Relaxed structures: amorphous SiO2/HfO2 with an oxide layer of 75% La and 25% Gd

Each slab has the added oxide between SiO2 below and HfO2 above. Learned potentials melted, quenched and relaxed it. DFT then relaxed only its middle, for up to 12 steps.

A slab (Gd2Hf24La6O108Si24), relaxed in r2SCAN:
164
Lattice="10.5 0 0 0 10.5 0 0 0 31" pbc="T T F"
O 4.485 0.013 5.485
O 4.401 7.62 5.548
O 4.502 2.638 6.032
O 2.312 8.982 6.125
Si 3.951 9.093 6.084
O 3.802 5.15 6.227
Si 5.057 1.201 6.482
O 6.688 1.162 6.647
Si 4.222 6.594 6.829
O 2.048 3.235 6.859
Si 3.596 3.694 6.876
O 0.42 6.954 7.262
Si 1.615 8.083 7.334
O 8.996 0.065 7.534
O 10.227 4.294 7.485
O 4.698 9.013 7.548
O 5.656 6.439 7.571
O 2.917 7.122 7.743
O 8.428 6.353 7.76
Si 7.608 0.792 7.963
O 4.47 0.941 7.999
Si 0.862 3.185 7.96
Si 9.959 5.845 8.001
O 0.477 1.61 8.143
O 0.916 9.347 8.135
Si 10.395 0.1 8.396
O 4.059 3.789 8.423
Si 6.963 6.134 8.463
Si 5.059 10.08 8.696
O 8.03 2.126 8.835
O 6.933 4.547 8.754
O 6.671 10.283 8.862
O 1.39 3.783 9.386
O 10.197 5.932 9.593
Si 7.321 3.288 9.725
Si 3.024 3.924 9.745
O 6.812 7.105 9.73
O 10.066 0.003 9.998
O 4.419 9.5 10.041
O 5.913 2.898 10.375
O 3.342 2.547 10.608
O 3.286 5.212 10.697
O 8.347 3.482 10.993
O 0.163 8.108 10.976
O 8.153 9.014 11.015
Si 10.276 6.507 11.098
Si 7.45 7.575 11.126
Si 9.726 9.432 11.152
Si 4.762 2.486 11.405
La 3.911 7.801 11.366
O 8.666 6.556 11.633
O 5.291 1.049 11.949
O 0.781 5.757 12.04
O 6.245 7.394 12.186
Si 8.37 3.19 12.603
O 4.46 3.443 12.679
O 9.938 9.951 12.662
Gd 2.471 4.691 12.943
O 3.604 9.721 12.944
O 8.646 1.674 13.104
Si 4.873 0.168 13.229
O 6.956 3.662 13.227
O 9.453 4.227 13.236
O 0.773 1.583 13.441
O 3.126 6.779 13.426
Si 9.892 0.764 13.64
O 6.097 9.771 13.836
La 7.398 6.074 13.881
O 4.485 1.243 14.424
Hf 5.449 3.186 14.565
La 2.206 0.528 14.729
Si 10.014 4.673 14.726
O 9.645 6.28 14.826
O 1.086 4.392 14.862
Si 2.963 7.515 14.885
O 1.848 8.717 15.02
O 3.71 3.993 15.056
O 9.906 0.172 15.194
O 4.474 8.063 15.236
Si 5.887 8.905 15.191
O 6.23 4.915 15.445
O 7.104 7.849 15.425
O 9.02 3.944 15.755
O 2.373 6.45 15.948
O 6.457 2.372 16.105
La 10.261 8.093 16.102
O 1.902 2.169 16.466
Hf 2.496 4.508 16.51
O 5.854 9.744 16.564
Hf 7.382 4.146 16.944
La 9.536 1.031 17.664
Gd 6.514 7.8 17.822
La 5.418 1.078 17.876
Si 2.225 1.996 18.047
O 1.1 4.821 18.018
O 3.653 5.551 17.981
O 7.434 5.813 18.016
O 0.598 7.492 18.087
O 3.434 3.08 18.214
O 8.839 3.276 18.239
O 8.523 8.511 18.178
O 2.915 0.573 18.438
O 6.116 3.406 18.45
O 0.832 2.236 18.811
O 0.305 9.937 18.77
O 7.607 0.963 18.9
Hf 2.098 6.435 19.029
O 2.989 8.256 19.428
O 5.735 9.551 19.376
Hf 10.4 4.103 19.476
Hf 4.509 4.349 19.486
Hf 9.896 8.175 19.61
O 5.503 6.697 19.702
Hf 7.595 2.966 19.902
Hf 1.945 10.058 19.997
O 0.348 6.134 20.238
O 8.629 4.764 20.384
O 3.121 5.375 20.498
O 9.364 2.353 20.649
Hf 7.081 6.009 20.738
Hf 4.557 8.329 20.73
Hf 7.068 10.327 20.7
O 6.291 1.719 20.782
O 6.168 4.248 20.826
O 8.957 9.754 20.863
O 1.111 3.774 21.03
O 0.829 8.642 21.012
O 4 2.93 21.078
O 1.319 0.841 21.392
O 3.599 10.113 21.396
O 8.815 7.198 21.451
O 6.508 8.466 21.54
Hf 0.138 2.4 22.17
Hf 2.805 4.162 22.228
O 3.818 7.474 22.287
Hf 5.487 2.465 22.532
Hf 10.326 5.965 22.479
O 6.374 6.085 22.604
Hf 10.18 9.443 22.584
O 6.346 0.359 22.692
O 1.801 5.729 22.836
Hf 2.705 0.638 23.071
O 9.895 4.063 23.118
O 9.853 0.895 23.214
O 1.953 2.567 23.244
Hf 7.567 7.681 23.153
O 4.587 4.19 23.346
O 7.375 2.77 23.409
O 1.419 9.693 23.375
O 0.333 7.604 23.623
Hf 2.424 7.762 23.627
O 8.509 9.361 23.77
O 4.421 1.381 23.895
O 8.631 6.103 23.859
Hf 8.143 1.019 24.329
O 3.541 9.495 24.327
Hf 5.461 9.946 24.308
Hf 5.228 5.903 24.368
Hf 8.267 4.146 24.544
O 6.026 7.974 24.479
O 3.474 6.635 24.871
O 6.613 4.905 25.343
O 8.866 2.49 25.448
O 6.701 0.327 25.499

A slab (Gd2Hf24La6O108Si24), relaxed in r2SCAN:
164
Lattice="10.5 0 0 0 10.5 0 0 0 29" pbc="T T F"
O 0.985 2.749 5.005
O 1.237 5.369 5.132
O 4.037 5.784 5.203
O 2.121 0.061 5.379
O 10.129 0.573 5.38
O 2.299 7.861 5.357
O 9.185 4.072 5.588
Si 1.067 1.28 5.714
Si 0.334 4.105 5.702
O 6.572 4.59 5.691
Si 2.515 6.272 5.68
O 8.583 8.67 5.685
O 7.373 2.01 5.767
O 6.233 7.219 5.751
Si 5.492 5.781 6.017
Si 7.741 3.559 6.219
O 6.373 9.893 6.224
Si 1.964 9.177 6.254
Si 9.562 9.841 6.293
Si 7.108 8.425 6.383
Si 7.122 0.737 6.782
O 0.416 9.106 6.804
O 8.574 0.166 7.309
O 1.441 1.63 7.283
O 0.587 4.054 7.303
O 2.531 6.176 7.298
O 5.068 5.57 7.577
O 2.905 9.26 7.58
O 3.155 3.699 7.848
O 7.752 3.458 7.874
O 7.347 8.009 7.943
O 6.284 1.317 8.039
Si 1.657 3.068 8.02
Si 3.575 5.255 8.132
Si 6.912 2.531 8.872
Si 2.987 9.601 9.17
O 9.531 8.663 9.282
Si 8.01 8.072 9.421
O 3.24 0.681 9.637
O 1.258 2.912 9.579
O 5.811 3.425 9.624
O 3.443 5.633 9.694
O 4.349 8.86 9.712
O 10.439 0.654 9.882
O 7.853 1.812 9.949
O 1.594 9.124 9.883
O 7.097 9.252 10.088
Si 0.046 9.548 10.165
O 7.882 6.814 10.39
Si 0.482 1.975 10.642
Si 5.613 9.283 10.651
O 5.493 0.363 11.043
Si 3.953 0.99 11.085
Si 5.557 3.528 11.214
O 9.703 2.91 11.281
Si 3.534 5.562 11.32
Si 8.23 2.218 11.442
O 4.339 2.507 11.541
O 5.109 5.02 11.611
O 10.055 9.378 11.721
O 1.252 1.656 12.009
O 6.991 3.177 11.985
O 2.5 4.573 11.978
O 3.423 7.025 12.02
O 5.569 8.389 12.028
O 3.349 0.137 12.263
O 8.381 0.964 12.435
O 10.216 5.794 12.488
La 7.559 6.63 12.643
Si 9.092 10.035 12.876
Si 4.419 7.723 13.089
La 0.954 3.679 13.219
O 7.833 9.123 13.32
Si 0.096 6.535 13.844
La 5.588 0.184 13.865
O 5.318 6.648 13.906
O 3.979 8.913 14.053
La 2.018 10.495 14.072
O 10.057 10.238 14.165
O 1.481 7.243 14.283
O 9.176 7.153 14.373
O 3.84 1.153 14.939
O 7.223 5.13 14.873
O 0.186 5.23 14.952
O 1.109 2.296 15.281
O 3.379 4.763 15.306
O 7.085 0.392 15.553
Hf 5.258 5.538 15.712
La 8.666 9.241 15.819
Hf 8.81 5.62 15.922
Hf 1.933 6.066 16.032
O 3.715 7.047 16.379
O 7.424 7.243 16.379
Gd 3.437 2.638 16.534
O 9.046 3.608 16.495
O 5.518 3.681 16.524
O 10.479 7.269 16.546
Gd 7.196 2.152 16.951
Hf 0.217 2.574 17.059
O 1.447 4.323 17.126
O 9.248 0.926 17.559
O 1.766 1.31 17.718
O 5.496 6.001 17.79
O 5.307 1.259 17.889
O 8.876 5.87 18.005
O 1.897 6.611 18.117
Hf 7.124 7.141 18.349
Hf 3.899 7.379 18.352
Hf 10.447 7.402 18.465
O 8.604 8.573 18.512
O 5.703 8.482 18.734
O 3.328 9.261 18.704
O 3.279 3.542 18.786
O 7.556 3.251 18.994
O 0.471 9.218 18.962
O 0.128 3.537 19.072
Hf 1.84 4.754 19.22
Hf 1.922 0.142 19.297
La 5.38 4.074 19.337
Hf 5.24 10.418 19.283
Hf 9.095 10.418 19.318
Hf 8.934 4.497 19.525
O 7.19 0.462 19.818
O 0.114 6.019 19.947
O 3.619 6.053 19.877
O 3.663 0.934 20.012
O 0.147 0.953 20.006
O 7.257 5.912 19.952
O 1.904 4.797 21.563
O 5.413 4.802 21.559
O 8.91 4.801 21.566
O 1.906 10.045 21.561
O 5.415 10.049 21.559
O 8.916 10.048 21.555
O 5.418 7.325 21.75
O 1.909 2.069 21.761
O 5.411 2.073 21.751
O 8.91 2.076 21.753
O 1.919 7.322 21.758
O 8.921 7.323 21.758
Hf 0.157 0.955 22.044
Hf 3.661 0.958 22.047
Hf 7.163 0.957 22.04
Hf 3.667 6.208 22.045
Hf 7.167 6.208 22.046
Hf 0.168 6.206 22.051
Hf 1.909 3.541 23.146
Hf 5.412 3.542 23.14
Hf 8.91 3.541 23.146
Hf 1.919 8.791 23.147
Hf 5.42 8.79 23.142
Hf 8.92 8.794 23.142
O 0.162 4.83 23.523
O 3.66 4.832 23.513
O 7.158 4.834 23.518
O 0.162 10.08 23.516
O 3.664 10.082 23.515
O 7.172 10.082 23.51
O 0.156 2.389 23.573
O 3.663 2.393 23.572
O 7.159 2.392 23.569
O 0.172 7.638 23.579
O 3.674 7.641 23.573
O 7.167 7.641 23.571

A slab (Gd2Hf24La6O108Si24), relaxed in r2SCAN:
164
Lattice="10.5 0 0 0 10.5 0 0 0 29" pbc="T T F"
O 3.092 10.142 5.037
O 5.09 1.649 5.054
O 2.459 2.173 5.07
O 7.808 2.2 5.319
O 2.63 7.328 5.344
Si 3.602 1.123 5.54
O 10.441 2.784 5.634
O 6.095 4.151 5.581
O 2.141 4.635 5.728
O 9.418 0.23 5.798
Si 6.279 2.517 5.771
O 0.182 6.115 5.79
Si 3.26 8.761 5.887
Si 1.507 3.139 5.966
Si 9.194 1.832 6.096
Si 1.749 6.162 6.12
O 4.846 8.746 6.111
O 8.343 5.433 6.226
O 9.32 8.074 6.354
O 6.265 6.781 6.526
Si 6.777 5.261 6.571
O 7.219 9.412 6.649
Si 9.443 6.507 6.726
Si 8.832 9.543 6.75
Si 6.088 8.315 7.017
O 3.617 1.126 7.17
O 6.202 2.205 7.37
O 2.619 8.9 7.365
O 1.699 2.822 7.561
O 8.988 1.961 7.72
O 1.749 6.509 7.727
O 6.53 4.688 8.071
Si 3.077 2.262 8.197
O 9.324 9.931 8.249
O 4.138 3.494 8.298
Si 5.746 3.326 8.448
O 9.465 6.393 8.357
Si 2.61 7.685 8.439
O 5.972 8.357 8.649
O 3.969 6.852 8.753
Si 9.297 0.924 8.908
O 0.257 1.218 9.427
O 2.808 1.505 9.603
Si 5.09 7.535 9.778
O 2.071 8.236 9.805
O 6.174 2.846 9.931
Si 9.767 6.495 9.908
O 8.257 1.181 10.11
O 0.235 5.377 10.407
Si 1.456 1.202 10.464
O 5.9 0.318 10.729
Si 6.831 1.611 10.733
O 5.62 6.319 10.733
O 8.35 6.786 10.702
O 10.332 8 10.734
O 4.605 8.638 10.894
Si 1.367 8.617 11.184
O 1.357 10.242 11.238
O 1.32 2.298 11.621
Si 4.979 9.98 11.766
Si 8.987 7.77 11.864
O 8.529 9.244 12.185
O 3.78 0.337 12.34
O 7.046 2.014 12.314
Si 5.677 5.999 12.336
La 0.37 4.586 12.524
O 1.843 7.916 12.519
O 6.464 4.595 12.633
O 9.575 6.859 13.029
O 8.949 3.532 13.115
O 4.288 5.938 13.14
O 6.616 7.098 13.144
O 5.879 9.603 13.101
Si 7.367 3.385 13.24
Gd 2.199 1.328 13.398
La 8.488 0.298 13.758
O 1.847 3.441 13.908
O 0.249 0.312 14.001
Si 6.226 8.373 14.132
Gd 2.914 7.227 14.365
O 6.883 3.078 14.766
O 7.573 8.853 14.909
O 0.556 5.466 15
O 4.965 7.924 15.048
La 9.594 7.196 15.324
La 5.722 5.108 15.614
O 1.885 9.19 15.607
Hf 1.037 3.622 15.691
O 10.119 2.238 15.787
O 2.257 1.859 15.913
Hf 0.726 0.326 15.961
O 3.299 5.639 15.958
O 7.836 5.896 16.022
O 9.45 10.16 16.626
La 8.249 2.307 17.199
O 4.283 0.653 17.699
O 1.582 3.83 17.706
O 6.748 4.155 17.683
O 9.499 4.271 17.671
O 1.538 7.19 17.736
O 9.401 7.414 17.746
La 3.112 9.052 17.709
O 7.023 0.318 17.785
O 1.558 0.461 17.884
Hf 2.799 5.587 17.889
O 6.906 7.584 17.862
Hf 8.183 9.182 18.007
Hf 3.021 2.136 18.138
O 4.122 3.959 18.051
Hf 8.16 5.747 18.09
O 4.246 6.775 18.469
O 9.781 2.074 19.111
Hf 5.642 0.486 19.287
Hf 0.217 3.959 19.314
Hf 0.329 7.443 19.318
O 9.692 9.335 19.336
Hf 5.694 3.752 19.394
Hf 0.389 0.442 19.478
Hf 5.734 7.602 19.456
O 4.61 9.251 19.479
O 4.438 2.131 19.668
O 9.631 5.735 19.655
O 1.755 2.208 19.811
O 6.959 2.245 19.751
O 1.722 5.573 19.767
O 6.768 5.669 19.789
O 1.671 9.109 19.818
O 7.097 9.221 19.85
O 0.575 0.446 21.464
O 5.824 0.441 21.476
O 0.57 3.942 21.465
O 5.82 3.936 21.478
O 0.572 7.443 21.466
O 5.821 7.432 21.477
O 3.104 0.441 21.66
O 8.352 0.439 21.67
O 3.099 3.945 21.662
O 8.347 3.936 21.678
O 3.101 7.443 21.662
O 8.35 7.438 21.673
Hf 1.986 2.192 21.943
Hf 1.985 5.693 21.946
Hf 1.986 9.193 21.946
Hf 7.235 2.186 21.965
Hf 7.235 5.687 21.964
Hf 7.238 9.188 21.96
Hf 4.57 0.439 23.057
Hf 9.827 0.44 23.055
Hf 4.568 3.94 23.058
Hf 9.827 3.937 23.056
Hf 4.569 7.439 23.058
Hf 9.825 7.439 23.056
O 0.622 2.192 23.422
O 5.865 2.186 23.437
O 0.621 5.69 23.423
O 5.866 5.685 23.437
O 0.621 9.195 23.421
O 5.865 9.189 23.427
O 3.423 2.192 23.473
O 8.68 2.186 23.49
O 3.423 5.693 23.477
O 8.681 5.69 23.486
O 3.422 9.191 23.48
O 8.679 9.191 23.486

A slab (Gd2Hf24La6O108Si24), relaxed in r2SCAN:
164
Lattice="10.5 0 0 0 10.5 0 0 0 29" pbc="T T F"
O 4.387 8.602 5.002
O 2.157 7.042 5.142
O 7.006 9.18 5.167
O 1.742 9.541 5.22
O 4.971 0.527 5.412
O 9.665 8.575 5.429
Si 2.89 8.423 5.577
Si 5.517 9.542 5.718
O 10.315 5.756 5.821
O 10.125 0.453 5.949
O 5.868 2.868 5.856
O 2.182 4.626 5.881
O 7.888 6.806 5.925
O 8.047 4.34 6.026
Si 8.16 8.385 6
Si 0.329 9.527 6.039
Si 1.388 6 6.119
O 3.144 2.26 6.164
Si 4.702 1.822 6.323
O 0.4 2.81 6.34
Si 8.85 5.644 6.49
Si 1.938 3.24 6.644
Si 7.188 3.207 6.748
Si 9.874 1.693 6.921
O 8.286 2.009 6.904
O 3.113 8.473 7.194
O 5.635 9.435 7.332
O 8.072 8.752 7.595
O 0.643 9.047 7.577
O 1.496 6.551 7.65
O 4.987 1.571 7.915
O 8.966 5.626 8.113
Si 1.843 8.073 8.118
O 1.97 3.516 8.229
O 6.578 3.609 8.218
O 10.328 1.296 8.406
Si 6.776 9.222 8.459
Si 5.544 2.662 9.049
Si 0.724 2.588 9.102
O 7.34 0.002 9.233
O 9.915 3.516 9.304
Si 9.405 5.004 9.558
O 6.326 8.132 9.606
O 4.465 3.671 9.738
O 1.777 8.333 9.72
O 4.261 9.849 9.827
O 0.174 5.709 10.323
O 6.104 1.878 10.368
O 1.445 2.053 10.397
O 8.168 5.244 10.546
Si 5.249 8.95 10.635
Si 7.123 0.635 10.716
O 2.559 4.945 11.028
O 9.762 8.35 10.984
Gd 7.972 7.262 11.072
Si 0.863 8.431 11.126
La 2.924 0.581 11.175
Si 3.949 4.177 11.186
O 8.404 1.082 11.51
O 4.535 7.779 11.46
O 6.298 9.893 11.501
Si 1.199 5.625 11.576
O 1.193 9.806 11.924
O 4.955 5.205 11.975
O 1.432 7.167 12.006
O 3.853 2.834 12.117
Si 5.043 6.724 12.588
O 6.645 7.049 12.838
O 0.706 4.821 12.878
La 9.877 0.85 13.225
O 3.675 0.688 13.531
O 1.685 2.41 13.493
Si 3.323 2.255 13.626
O 4.326 7.054 13.972
Si 0.737 3.695 14.077
O 9.788 2.999 14.156
O 7.895 1.007 14.31
La 6.585 3.064 14.279
O 4.072 3.14 14.709
O 6.192 5.123 14.89
Hf 6.599 7.117 14.997
O 6.158 9.22 15.149
O 1.512 4.18 15.393
O 8.396 7.166 15.563
La 3.699 9.373 15.62
La 3.619 5.47 15.663
O 1.539 0.293 15.764
Hf 7.341 0.083 15.948
O 9.394 9.907 15.892
O 6.102 1.718 16.059
O 2.365 7.731 16.225
O 5.353 7.094 16.56
Si 0.267 10.343 16.617
La 2.142 2.384 17.342
Gd 9.139 7.772 17.48
O 4.068 0.835 17.584
O 10.447 1.074 17.662
O 7.703 1.071 17.847
O 4.169 3.575 17.771
O 3.206 5.89 17.822
O 7.2 9.13 17.78
O 0.585 9.192 17.768
Hf 5.643 2.232 17.998
O 0.221 3.637 18.036
O 7.357 3.591 18.019
O 3.926 8.718 18.181
O 0.261 6.533 18.303
Hf 2.097 7.534 18.279
Hf 5.81 7.683 18.391
Hf 9.096 2.538 18.46
O 7.626 6.576 18.542
O 2.101 0.924 19.332
Hf 3.847 10.336 19.4
Hf 3.786 4.874 19.46
Hf 7.143 4.935 19.525
Hf 0.585 4.984 19.523
Hf 7.465 10.314 19.503
O 5.667 0.944 19.554
O 5.404 6.13 19.573
Hf 0.396 10.377 19.568
O 9.149 9.071 19.831
O 9.2 1.182 19.92
O 5.576 3.638 19.949
O 2.145 3.67 19.896
O 9.081 4.041 19.949
O 2.192 6.219 19.934
O 2.017 8.971 19.942
O 5.766 8.984 19.99
O 0.37 4.904 21.602
O 3.87 4.904 21.604
O 7.372 4.901 21.603
O 3.877 10.15 21.599
O 0.378 10.155 21.598
O 7.372 10.153 21.601
O 0.371 2.378 21.796
O 3.873 2.376 21.79
O 7.369 2.376 21.794
O 0.367 7.627 21.797
O 3.871 7.625 21.8
O 7.375 7.623 21.791
Hf 2.122 3.494 22.082
Hf 5.62 3.495 22.084
Hf 9.119 3.493 22.085
Hf 2.12 8.741 22.082
Hf 5.624 8.741 22.083
Hf 9.121 8.743 22.082
Hf 0.373 0.906 23.183
Hf 3.874 0.906 23.181
Hf 7.37 0.908 23.185
Hf 0.366 6.156 23.188
Hf 3.868 6.155 23.189
Hf 7.372 6.157 23.186
O 2.125 2.052 23.606
O 5.619 2.056 23.612
O 9.119 2.056 23.611
O 2.119 4.86 23.558
O 5.618 4.863 23.559
O 9.119 4.863 23.558
O 2.115 7.302 23.612
O 5.624 7.304 23.61
O 9.117 7.308 23.617
O 2.126 10.11 23.553
O 5.625 10.113 23.556
O 9.125 10.116 23.55

A slab (Gd2Hf24La6O108Si24), relaxed in r2SCAN:
164
Lattice="10.5 0 0 0 10.5 0 0 0 29" pbc="T T F"
O 2.104 0.169 5.124
O 1.002 2.716 5.061
O 2.278 7.878 5.083
O 9.487 4.816 5.179
O 1.642 5.239 5.19
O 3.65 2.209 5.327
O 10.461 9.365 5.386
Si 0.465 4.179 5.604
Si 2.14 1.703 5.676
Si 1.547 9.244 5.665
O 7.857 9.764 5.732
O 6.905 5.936 5.827
O 4.192 6.049 5.769
Si 2.596 6.413 5.788
O 9.032 7.354 5.769
O 5.622 3.816 5.926
Si 8.516 5.862 6.04
O 6.033 1.217 6.098
Si 9.152 8.893 6.198
Si 4.952 2.414 6.274
Si 5.515 5.344 6.441
Si 6.982 0.121 6.801
O 0.287 3.91 7.194
O 2.01 1.713 7.312
O 2.138 6.531 7.343
O 1.738 9.137 7.269
O 8.753 5.523 7.604
O 6.092 9.52 7.63
O 8.085 0.843 7.784
O 4.447 2.524 7.825
O 9.304 9.105 7.833
O 5.449 5.414 8.077
O 3.814 0.083 8.192
Si 2.284 7.912 8.165
Si 9.769 4.477 8.294
Si 3.244 1.565 8.354
O 3.886 8.082 8.414
Si 4.805 9.402 8.601
Si 8.813 10.332 8.85
O 9.32 3.236 9.178
O 0.209 5.348 9.312
O 6.933 3.601 9.481
Si 5.84 4.784 9.512
O 1.326 7.749 9.477
O 9.998 0.422 9.759
O 3.098 1.978 9.898
O 7.596 10.086 9.921
O 6.565 6.099 10.229
Si 0.378 6.645 10.238
O 5.174 9.427 10.178
Si 8.25 3.314 10.375
O 4.665 4.081 10.38
O 9.271 7.058 10.517
O 5.582 1.453 10.751
Si 6.306 10.481 10.839
Si 4.295 2.523 10.9
Si 7.97 6.226 11.076
O 8.376 1.971 11.232
Si 9.793 1.019 11.309
O 8.419 4.648 11.361
O 1.172 6.355 11.629
O 0.459 2.001 11.748
O 6.509 9.822 12.282
O 9.487 10.337 12.33
O 3.748 2.639 12.377
La 4.869 7.984 12.442
O 7.513 6.87 12.476
O 3.159 9.265 12.964
Si 0.851 6.233 13.248
Gd 8.37 8.872 13.329
La 1.721 2.682 13.421
O 0.287 4.719 13.554
O 10.112 7.227 13.561
La 8.573 5.372 14.202
O 2.188 6.417 14.181
O 1.323 0.286 14.333
O 5.855 8.146 14.331
Si 2.679 9.89 14.347
O 6.587 4.657 15.037
O 3.802 0.287 15.165
O 7.67 10.312 15.268
O 8.245 7.481 15.37
O 4.42 3.506 15.611
O 2.554 8.731 15.573
La 6.835 2.037 15.941
O 1.438 2.744 15.884
O 9.013 2.634 16.031
Hf 6.682 8.75 15.98
Si 5.342 4.801 16.075
O 4.394 6.116 16.1
Hf 2.467 6.737 16.14
La 10.45 0.648 16.235
O 0.523 6.233 16.546
Hf 3.15 2.754 16.904
Hf 3.57 9.975 17.041
Hf 9.348 7.266 17.077
O 4.842 1.302 17.227
O 0.113 8.901 17.34
O 5.192 8.885 17.332
O 2.157 0.895 17.451
O 5.971 4.354 17.538
O 2.449 4.623 17.541
La 10.35 3.958 17.581
O 8.468 5.499 17.595
O 7.738 8.428 17.662
O 2.673 8.098 18.002
O 7.284 1.247 18.218
O 10.429 1.541 18.511
O 3.592 2.663 19.017
Hf 7.2 4.778 19.114
Hf 0.933 8.262 19.105
Hf 5.39 1.281 19.168
O 9.608 7.377 19.166
O 3.789 10.454 19.208
O 8.77 3.538 19.305
Hf 1.961 1.293 19.451
Hf 2.779 4.826 19.549
O 4.272 5.979 19.521
Gd 4.563 8.108 19.471
Hf 8.708 1.496 19.566
Hf 8.002 8.538 19.605
O 1.47 6.402 19.899
O 6.777 6.694 19.891
O 9.121 10.077 19.859
O 6.278 2.988 19.985
O 1.313 3.154 20.007
O 6.289 9.889 19.981
O 1.276 9.985 20.022
O 2.567 1.282 21.613
O 7.814 1.278 21.601
O 2.57 4.78 21.619
O 7.817 4.785 21.603
O 2.567 8.275 21.612
O 7.815 8.277 21.607
O 0.042 1.281 21.802
O 5.287 1.271 21.801
O 0.043 4.777 21.807
O 5.292 4.774 21.81
O 0.041 8.279 21.801
O 5.29 8.271 21.807
Hf 1.16 3.029 22.101
Hf 6.403 3.023 22.085
Hf 1.161 6.528 22.098
Hf 6.409 6.524 22.095
Hf 1.158 10.028 22.092
Hf 6.404 10.023 22.09
Hf 3.823 1.27 23.198
Hf 9.07 1.278 23.186
Hf 3.826 4.771 23.203
Hf 9.07 4.777 23.189
Hf 3.822 8.269 23.198
Hf 9.073 8.278 23.189
O 2.531 3.022 23.576
O 4.974 3.017 23.62
O 7.778 3.03 23.552
O 10.218 3.026 23.622
O 2.53 6.53 23.575
O 4.974 6.519 23.625
O 7.78 6.529 23.569
O 10.22 6.53 23.616
O 2.531 10.027 23.564
O 4.974 10.02 23.623
O 7.779 10.034 23.559
O 10.22 10.028 23.615

A slab (Gd2Hf24La6O108Si24), relaxed in r2SCAN:
164
Lattice="10.5 0 0 0 10.5 0 0 0 30" pbc="T T F"
O 3.56 4.599 5.434
O 1.228 3.155 5.637
O 6.222 5.467 5.688
O 5.62 2.829 5.761
O 1.014 5.761 5.787
O 0.452 0.403 6.032
O 6.392 0.08 6.145
Si 5.069 4.354 6.081
Si 2.032 4.522 6.086
O 8.871 6.285 6.102
O 6.923 8.059 6.21
O 0.21 8.219 6.292
Si 7.275 6.494 6.443
Si 0.953 1.858 6.598
Si 10.4 6.647 6.588
Si 6.131 1.59 6.712
Si 7.186 9.444 7.024
Si 10.399 9.663 6.964
O 8.786 9.761 7.135
O 2.431 1.623 7.207
O 7.603 1.926 7.272
O 10.278 2.245 7.652
O 4.848 4.446 7.687
O 2.263 4.556 7.698
O 5.017 1.381 7.866
O 8.531 4.134 8.027
O 7.056 6.276 8.035
Si 8.781 2.547 8.159
O 0.083 6.417 8.198
Si 3.51 1.493 8.4
O 0.661 9.747 8.41
O 6.623 9.384 8.559
Si 3.548 4.322 8.657
Si 7.683 5.137 8.966
O 3.064 0.186 9.209
O 3.448 2.837 9.304
O 2.026 8.058 9.468
Si 0.778 6.974 9.576
Si 1.769 9.664 9.564
O 8.81 1.974 9.651
O 6.667 4.153 9.815
O 3.972 5.273 9.893
O 8.618 5.688 10.129
Si 6.46 9.547 10.158
O 1.4 5.667 10.289
O 10.132 7.563 10.6
O 6.311 8.043 10.699
O 7.879 10.169 10.737
O 5.261 10.464 10.724
Si 8.404 1.172 10.978
O 1.163 10.09 10.993
Si 6.766 3.604 11.352
Si 9.235 6.425 11.426
O 7.066 1.99 11.496
Si 4.272 5.085 11.47
O 5.115 3.662 11.743
La 4.087 1.42 11.88
Si 1.492 5.861 11.937
O 9.691 1.122 11.969
O 5.213 6.248 12.1
O 2.848 4.86 12.228
Si 6.417 7.423 12.193
Si 0.706 0.509 12.286
O 7.744 4.338 12.317
O 10.379 5.587 12.286
O 8.018 7.029 12.335
O 1.946 1.537 12.397
O 2.007 7.286 12.396
O 6.02 8.444 13.367
O 0.487 10.252 13.7
La 3.385 6.986 14.221
La 8.136 3.918 14.555
O 1.8 5.424 14.629
La 7.501 9.926 14.597
O 7.075 1.76 14.689
O 6.085 5.128 14.667
O 9.569 5.798 15.073
O 2.169 8.769 15.222
Si 0.756 9.559 15.191
O 9.869 8.683 15.422
O 0.213 3.432 15.49
Si 0.495 5.031 15.452
O 3.713 1.331 15.9
O 4.514 7.3 16.229
O 6.276 10.096 16.31
O 0.77 0.131 16.426
Gd 5.608 2.289 16.354
Hf 5.917 5.884 16.417
Gd 1.812 2.118 16.541
O 7.529 7.163 16.648
Hf 9.453 7.14 16.715
O 7.235 4.216 16.967
O 4.502 4.341 16.967
O 0.531 5.657 16.978
La 3.942 9.491 17.1
O 9.648 8.629 18.231
O 5.836 1.417 18.336
O 2.168 3.598 18.375
O 2.073 1.018 18.506
La 7.401 10.031 18.461
O 9.414 3.618 18.649
O 9.256 6.148 18.639
O 9.427 0.844 18.651
Hf 3.862 4.915 18.739
O 5.826 5.819 18.684
O 2.293 8.867 18.717
Hf 7.724 4.758 18.844
O 2.257 6.101 18.773
O 5.31 8.728 18.924
Hf 0.594 10.112 18.877
Hf 0.556 4.824 18.956
O 4.171 3.453 20.026
Hf 2.322 2.196 20.104
Hf 9.303 2.179 20.118
O 7.35 3.327 20.107
Hf 5.911 7.332 20.138
Hf 5.719 2.032 20.205
Hf 2.148 7.512 20.156
Hf 9.301 7.553 20.16
O 7.604 8.54 20.2
O 0.623 3.374 20.404
O 0.445 8.717 20.429
O 0.582 0.866 20.603
O 7.484 0.893 20.606
O 7.597 6.064 20.602
O 0.509 6.161 20.585
O 4.028 6.459 20.55
O 3.997 0.972 20.662
O 2.272 2.094 22.267
O 5.774 2.097 22.265
O 9.266 2.1 22.269
O 2.288 7.343 22.261
O 5.781 7.346 22.261
O 9.274 7.347 22.267
O 2.28 4.816 22.46
O 5.78 4.818 22.463
O 9.28 4.821 22.47
O 2.276 10.067 22.456
O 5.78 10.071 22.455
O 9.278 10.07 22.459
Hf 0.527 0.683 22.75
Hf 4.028 0.685 22.745
Hf 7.528 0.689 22.748
Hf 4.032 5.934 22.747
Hf 0.532 5.931 22.75
Hf 7.528 5.937 22.753
Hf 2.282 8.596 23.845
Hf 5.781 8.599 23.845
Hf 2.278 3.347 23.853
Hf 5.777 3.348 23.853
Hf 9.275 3.348 23.857
Hf 9.279 8.6 23.85
O 0.522 2.051 24.223
O 4.027 2.054 24.22
O 7.521 2.055 24.225
O 0.537 7.302 24.217
O 4.035 7.304 24.218
O 7.525 7.306 24.225
O 0.532 4.493 24.282
O 4.026 4.497 24.278
O 7.527 4.498 24.282
O 0.53 9.743 24.276
O 4.029 9.746 24.27
O 7.531 9.749 24.273
